Relaxed structures: Pnma YCuS2(001) on F-43m GaAs(111)B

2 cells of YCuS2(001) on 8 of GaAs(111)B, with [010] along [10-1]; the film is strained by +3.3% and +1.7% in the plane and −2.2% along its normal. The learned potential PET-MAD placed the film on the substrate, for up to three pairs of terminations. DFT then relaxed up to 6 Å on each side of the interface, with the rest of the substrate held and the rest of the film rigid, and the same atoms of each slab alone.

The interface (56 As, 24 Cu, 56 Ga, 48 S and 24 Y atoms), relaxed in r2SCAN+rVV10:
208
Lattice="7.9899 0 0 0 13.8389 0 0 0 56" pbc="T T F"
Ga 3.992 2.481 7.195
Ga 2.153 5.671 7.191
Ga 5.836 5.673 7.196
Ga 7.987 9.4 7.195
Ga 1.841 12.592 7.196
Ga 6.148 12.59 7.191
As 7.987 0.291 7.279
As 1.741 3.31 7.276
As 6.244 3.308 7.278
As 0 6.915 7.339
As 3.992 7.21 7.279
As 2.249 10.227 7.278
As 5.736 10.229 7.276
As 3.995 13.834 7.339
Ga 0.002 0.004 9.761
Ga 3.998 -0.001 9.835
Ga 1.993 3.455 9.758
Ga 5.999 3.454 9.76
Ga 0.003 6.918 9.835
Ga 3.997 6.924 9.761
Ga 2.004 10.374 9.76
Ga 5.988 10.374 9.758
As 1.993 1.155 10.625
As 6.001 1.155 10.626
As 0.002 4.604 10.625
As 3.996 4.611 10.615
As 2.006 8.074 10.626
As 5.988 8.075 10.625
As 0.001 11.53 10.615
As 3.997 11.524 10.625
Ga 1.998 1.153 13.062
Ga 5.992 1.153 13.062
Ga 0 4.613 13.062
Ga 3.995 4.613 13.062
Ga 1.998 8.073 13.062
Ga 5.992 8.073 13.062
Ga 0 11.532 13.062
Ga 3.995 11.532 13.062
As 0 2.307 13.877
As 3.995 2.307 13.877
As 1.998 5.766 13.877
As 5.992 5.766 13.877
As 0 9.226 13.877
As 3.995 9.226 13.877
As 1.998 12.686 13.877
As 5.992 12.686 13.877
Ga 0 2.307 16.324
Ga 3.995 2.307 16.324
Ga 1.998 5.766 16.324
Ga 5.992 5.766 16.324
Ga 0 9.226 16.324
Ga 3.995 9.226 16.324
Ga 1.998 12.686 16.324
Ga 5.992 12.686 16.324
As 0 0 17.139
As 3.995 0 17.139
As 1.998 3.46 17.139
As 5.992 3.46 17.139
As 0 6.919 17.139
As 3.995 6.919 17.139
As 1.998 10.379 17.139
As 5.992 10.379 17.139
Ga 0 0 19.585
Ga 3.995 0 19.585
Ga 1.998 3.46 19.585
Ga 5.992 3.46 19.585
Ga 0 6.919 19.585
Ga 3.995 6.919 19.585
Ga 1.998 10.379 19.585
Ga 5.992 10.379 19.585
As 1.998 1.153 20.401
As 5.992 1.153 20.401
As 0 4.613 20.401
As 3.995 4.613 20.401
As 1.998 8.073 20.401
As 5.992 8.073 20.401
As 0 11.532 20.401
As 3.995 11.532 20.401
Ga 1.998 1.153 22.847
Ga 5.992 1.153 22.847
Ga 0 4.613 22.847
Ga 3.995 4.613 22.847
Ga 1.998 8.073 22.847
Ga 5.992 8.073 22.847
Ga 0 11.532 22.847
Ga 3.995 11.532 22.847
As 0 2.292 23.541
As 2.001 5.771 23.614
As 5.988 5.771 23.613
As 3.995 9.217 23.581
As 2 12.681 23.676
As 5.99 12.681 23.677
As 3.994 2.312 23.805
As -0.001 9.225 23.765
Ga 7.987 2.098 25.927
Ga 2.015 5.783 26.042
Ga 5.965 5.783 26.041
Ga 3.991 9.148 26.003
Ga 2.008 12.788 26.167
Ga 5.976 12.788 26.167
Ga 7.986 9.212 26.327
Ga 3.991 2.15 26.395
As 1.867 3.456 26.849
As 6.115 3.455 26.847
As 2.09 10.409 26.948
As 5.892 10.409 26.95
As 7.984 6.821 26.976
As 3.989 6.887 26.964
As 7.987 13.818 27.118
As 3.992 13.726 27.259
Ga 7.984 4.129 28.273
Ga 3.99 10.436 28.746
Cu 7.977 6.564 29.34
Cu 3.981 6.794 29.347
S 3.98 4.638 30.128
S 1.939 7.788 30.138
S 6.023 7.787 30.137
S 7.976 4.431 30.469
Y 3.98 9.037 31.601
Y 2.102 5.506 31.682
Y 5.859 5.505 31.68
Y 7.975 8.928 31.653
Cu 1.985 1 32.803
Cu 5.973 1 32.803
S 1.972 10.17 32.993
S 5.987 10.17 32.992
S 3.979 13.784 33.139
S 7.974 13.793 33.138
S 1.991 3.224 33.241
S 5.968 3.224 33.241
S 7.974 6.818 33.211
S 3.98 6.876 33.22
Cu 1.96 8.071 33.956
Cu 5.989 8.072 33.955
Y 1.981 12.416 34.63
Y 5.977 12.416 34.63
Y 3.979 2.301 34.765
Y 7.974 2.311 34.754
Cu 3.98 6.747 35.532
Cu 7.975 6.743 35.519
S 1.982 0.939 36.193
S 5.977 0.939 36.193
S 3.979 11.5 36.18
S 7.974 11.5 36.18
S 3.979 4.582 36.278
S 7.974 4.582 36.278
S 1.983 7.86 36.264
S 5.978 7.86 36.264
Cu 3.979 13.655 36.987
Cu 7.973 13.655 36.987
Y 3.983 9.214 37.709
Y 7.978 9.214 37.709
Y 1.981 5.502 37.799
Y 5.976 5.502 37.799
Cu 1.984 1.061 38.516
Cu 5.979 1.061 38.516
S 3.98 6.857 39.241
S 7.975 6.857 39.241
S 1.985 10.134 39.229
S 5.98 10.134 39.229
S 1.984 3.213 39.321
S 5.979 3.213 39.321
S 3.98 13.775 39.31
S 7.975 13.775 39.31
Cu 1.983 7.978 40.034
Cu 5.978 7.978 40.034
Y 3.981 2.296 40.843
Y 7.976 2.296 40.843
Y 1.98 12.422 40.751
Y 5.975 12.422 40.751
Cu 3.979 6.733 41.563
Cu 7.974 6.733 41.563
S 1.982 0.939 42.285
S 5.977 0.939 42.285
S 3.979 11.5 42.272
S 7.974 11.5 42.272
S 3.979 4.582 42.371
S 7.974 4.582 42.371
S 1.983 7.86 42.357
S 5.978 7.86 42.357
Cu 3.978 13.658 43.057
Cu 7.973 13.658 43.057
Y 3.982 9.231 43.783
Y 7.977 9.231 43.783
Y 1.981 5.496 43.907
Y 5.976 5.496 43.907
Cu 1.979 1.075 44.604
Cu 5.973 1.075 44.604
S 1.984 10.127 45.34
S 5.979 10.127 45.34
S 3.98 6.848 45.391
S 7.975 6.848 45.391
S 3.98 13.711 45.373
S 7.975 13.711 45.373
S 1.982 3.234 45.486
S 5.977 3.234 45.486
Cu 1.981 7.918 45.747
Cu 5.976 7.918 45.747
Y 3.979 2.048 46.814
Y 7.974 2.048 46.814
Y 1.98 12.29 47.022
Y 5.975 12.29 47.022
S 1.982 1.023 48.449
S 5.977 1.023 48.449
S 3.977 11.559 48.516
S 7.972 11.559 48.516
Cu 3.98 13.744 48.816
Cu 7.975 13.744 48.816

The strained slab of Pnma YCuS2(001) alone (24 Cu, 48 S and 24 Y atoms), relaxed in r2SCAN+rVV10:
96
Lattice="7.9899 0 0 0 13.8389 0 0 0 33.6" pbc="T T F"
Cu 3.969 6.828 7.248
Cu 7.965 6.828 7.248
S 3.971 4.631 7.546
S 7.967 4.631 7.546
S 1.973 7.921 7.611
S 5.968 7.92 7.611
Y 1.974 5.37 9.041
Y 5.969 5.37 9.04
Y 3.971 8.951 9.255
Y 7.966 8.952 9.255
Cu 1.978 0.971 10.341
Cu 5.973 0.971 10.341
S 1.973 10.126 10.592
S 5.969 10.126 10.592
S 1.978 3.197 10.733
S 5.973 3.197 10.733
S 3.972 6.776 10.711
S 7.967 6.776 10.711
S 3.976 13.761 10.668
S 7.971 13.761 10.668
Cu 1.968 7.972 11.478
Cu 5.965 7.972 11.478
Y 1.978 12.405 12.176
Y 5.973 12.405 12.176
Y 3.976 2.302 12.276
Y 7.971 2.302 12.276
Cu 3.976 6.724 13.022
Cu 7.969 6.724 13.022
S 1.979 0.924 13.719
S 5.974 0.924 13.719
S 3.976 11.486 13.706
S 7.971 11.486 13.706
S 3.976 4.567 13.805
S 7.971 4.567 13.805
S 1.98 7.846 13.791
S 5.975 7.846 13.791
Cu 3.975 13.64 14.514
Cu 7.97 13.64 14.514
Y 3.98 9.199 15.236
Y 7.975 9.199 15.236
Y 1.978 5.487 15.326
Y 5.973 5.487 15.326
Cu 1.98 1.046 16.042
Cu 5.975 1.046 16.042
S 1.981 3.199 16.847
S 5.976 3.199 16.847
S 3.977 6.842 16.768
S 7.972 6.842 16.768
S 1.982 10.119 16.756
S 5.977 10.119 16.756
S 3.977 13.761 16.836
S 7.972 13.761 16.836
Cu 1.979 7.963 17.561
Cu 5.974 7.963 17.561
Y 1.977 12.408 18.277
Y 5.972 12.408 18.277
Y 3.978 2.281 18.37
Y 7.973 2.281 18.37
Cu 3.976 6.718 19.09
Cu 7.97 6.718 19.09
S 1.979 0.924 19.812
S 5.974 0.924 19.812
S 3.976 11.486 19.799
S 7.971 11.486 19.799
S 3.976 4.567 19.898
S 7.971 4.567 19.898
S 1.98 7.846 19.883
S 5.975 7.846 19.883
Cu 3.975 13.644 20.584
Cu 7.97 13.644 20.584
Y 3.978 9.217 21.31
Y 7.973 9.217 21.31
Y 1.978 5.482 21.434
Y 5.973 5.482 21.434
Cu 1.975 1.06 22.13
Cu 5.97 1.06 22.13
S 3.976 6.833 22.917
S 7.971 6.833 22.917
S 1.981 10.113 22.867
S 5.976 10.113 22.867
S 3.977 13.696 22.899
S 7.972 13.696 22.899
S 1.979 3.219 23.012
S 5.974 3.219 23.012
Cu 1.978 7.904 23.273
Cu 5.973 7.904 23.273
Y 3.975 2.033 24.341
Y 7.97 2.033 24.341
Y 1.977 12.276 24.548
Y 5.972 12.276 24.548
S 1.979 1.008 25.975
S 5.974 1.008 25.975
S 3.974 11.544 26.042
S 7.969 11.544 26.042
Cu 3.976 13.729 26.342
Cu 7.971 13.729 26.342

The interface (56 As, 24 Cu, 56 Ga, 48 S and 24 Y atoms), relaxed in r2SCAN+rVV10:
208
Lattice="7.9899 0 0 0 13.8389 0 0 0 57.6" pbc="T T F"
As 5.987 5.761 6.79
As 1.992 12.681 6.79
Ga 5.987 3.704 8.349
Ga 1.992 10.624 8.349
Ga 4.208 6.794 8.357
Ga 7.767 6.79 8.359
Ga 0.213 13.713 8.357
Ga 3.772 13.71 8.359
As 5.984 1.148 8.877
As 1.989 8.068 8.877
Ga 1.994 3.463 9.232
Ga 5.989 10.382 9.232
As 1.994 1.129 9.497
As 4.017 4.624 9.5
As 7.96 4.619 9.497
As 5.988 8.049 9.497
As 0.022 11.543 9.5
As 3.965 11.538 9.497
Ga 5.992 1.155 11.594
Ga 1.997 8.075 11.594
Ga 1.997 1.166 11.918
Ga 0.011 4.606 11.918
Ga 3.985 4.607 11.922
Ga 5.992 8.085 11.918
Ga 4.006 11.526 11.918
Ga 7.98 11.526 11.922
As 0 2.307 12.653
As 3.995 2.307 12.653
As 1.998 5.766 12.653
As 5.992 5.766 12.653
As 0 9.226 12.653
As 3.995 9.226 12.653
As 1.998 12.686 12.653
As 5.992 12.686 12.653
Ga 0 2.307 15.099
Ga 3.995 2.307 15.099
Ga 1.998 5.766 15.099
Ga 5.992 5.766 15.099
Ga 0 9.226 15.099
Ga 3.995 9.226 15.099
Ga 1.998 12.686 15.099
Ga 5.992 12.686 15.099
As 0 0 15.914
As 3.995 0 15.914
As 1.998 3.46 15.914
As 5.992 3.46 15.914
As 0 6.919 15.914
As 3.995 6.919 15.914
As 1.998 10.379 15.914
As 5.992 10.379 15.914
Ga 0 0 18.361
Ga 3.995 0 18.361
Ga 1.998 3.46 18.361
Ga 5.992 3.46 18.361
Ga 0 6.919 18.361
Ga 3.995 6.919 18.361
Ga 1.998 10.379 18.361
Ga 5.992 10.379 18.361
As 1.998 1.153 19.176
As 5.992 1.153 19.176
As 0 4.613 19.176
As 3.995 4.613 19.176
As 1.998 8.073 19.176
As 5.992 8.073 19.176
As 0 11.532 19.176
As 3.995 11.532 19.176
Ga 1.998 1.153 21.623
Ga 5.992 1.153 21.623
Ga 0 4.613 21.623
Ga 3.995 4.613 21.623
Ga 1.998 8.073 21.623
Ga 5.992 8.073 21.623
Ga 0 11.532 21.623
Ga 3.995 11.532 21.623
As 0 2.307 22.438
As 3.995 2.307 22.438
As 1.998 5.766 22.438
As 5.992 5.766 22.438
As 0 9.226 22.438
As 3.995 9.226 22.438
As 1.998 12.686 22.438
As 5.992 12.686 22.438
Ga 3.994 2.311 24.912
Ga 7.989 2.28 24.886
Ga 2.012 5.759 24.881
Ga 5.976 5.76 24.881
Ga 3.994 9.208 24.893
Ga 7.988 9.232 24.9
Ga 1.981 12.705 24.884
Ga 6.007 12.705 24.884
As 1.96 3.47 25.726
As 6.028 3.47 25.726
As -0.001 6.886 25.687
As 3.994 6.908 25.664
As 2.023 10.404 25.709
As 5.965 10.405 25.709
As 3.994 13.808 25.723
As 7.989 13.835 25.689
Ga 7.988 0.015 28.123
Ga 3.992 0.51 28.119
Ga 2.45 3.194 28.118
Ga 5.536 3.193 28.118
Ga 3.993 6.803 28.084
Ga 7.988 7.412 28.064
Ga 1.515 10.167 28.089
Ga 6.471 10.167 28.089
As 2.084 8.035 29.048
As 5.902 8.035 29.049
As 1.927 1.113 29.211
As 6.059 1.113 29.209
As 7.988 11.633 29.239
As 3.993 4.646 29.26
Cu 1.955 7.931 31.416
Cu 6.038 7.931 31.417
S 2.002 5.752 32.02
S 5.992 5.752 32.02
S 0.002 9.018 32.116
S 3.997 9.032 32.116
Y 0.002 6.536 33.504
Y 3.997 6.553 33.494
Y 2 10.065 33.693
Y 5.994 10.065 33.693
Cu 0.003 2.106 34.774
Cu 3.998 2.113 34.772
S 0.002 11.258 35.03
S 3.997 11.258 35.03
S 2.002 1.059 35.106
S 5.995 1.059 35.106
S 0.003 4.333 35.171
S 3.998 4.341 35.171
S 2 7.902 35.163
S 5.995 7.902 35.163
Cu 0.002 9.111 35.925
Cu 3.997 9.114 35.929
Y 0.003 13.538 36.614
Y 3.998 13.539 36.613
Y 2.002 3.437 36.712
Y 5.994 3.437 36.712
Cu 2.001 7.858 37.474
Cu 5.995 7.858 37.474
S 2 12.619 38.148
S 5.995 12.619 38.148
S 0.003 2.058 38.161
S 3.998 2.058 38.161
S 2 5.7 38.247
S 5.995 5.7 38.247
S 0.004 8.979 38.233
S 3.999 8.979 38.233
Cu 2 0.935 38.956
Cu 5.995 0.935 38.956
Y 2.004 10.333 39.678
Y 5.999 10.333 39.678
Y 0.003 6.62 39.768
Y 3.998 6.62 39.768
Cu 0.005 2.18 40.484
Cu 4 2.18 40.484
S 2.002 7.976 41.21
S 5.997 7.976 41.21
S 0.006 11.252 41.198
S 4.001 11.252 41.198
S 2.001 1.055 41.278
S 5.996 1.055 41.278
S 0.005 4.332 41.289
S 4 4.332 41.289
Cu 0.004 9.097 42.003
Cu 3.999 9.097 42.003
Y 0.002 13.541 42.72
Y 3.996 13.541 42.72
Y 2.002 3.414 42.812
Y 5.997 3.414 42.812
Cu 2 7.852 43.532
Cu 5.995 7.852 43.532
S 2 12.619 44.241
S 5.995 12.619 44.241
S 0.003 2.058 44.254
S 3.998 2.058 44.254
S 2 5.7 44.34
S 5.995 5.7 44.34
S 0.004 8.979 44.326
S 3.999 8.979 44.326
Cu 1.999 0.938 45.026
Cu 5.994 0.938 45.026
Y 2.003 10.35 45.752
Y 5.998 10.35 45.752
Y 0.002 6.615 45.876
Y 3.997 6.615 45.876
Cu 0 2.193 46.572
Cu 3.995 2.193 46.572
S 2.001 0.99 47.341
S 5.996 0.99 47.341
S 0.005 11.246 47.309
S 4 11.246 47.309
S 2.001 7.966 47.359
S 5.996 7.966 47.359
S 0.003 4.352 47.454
S 3.998 4.352 47.454
Cu 0.002 9.037 47.715
Cu 3.997 9.037 47.715
Y 2 3.167 48.783
Y 5.995 3.167 48.783
Y 0.001 13.409 48.99
Y 3.996 13.409 48.99
S 0.004 2.142 50.417
S 3.999 2.142 50.417
S 1.998 12.677 50.484
S 5.993 12.677 50.484
Cu 2.001 1.023 50.784
Cu 5.996 1.023 50.784
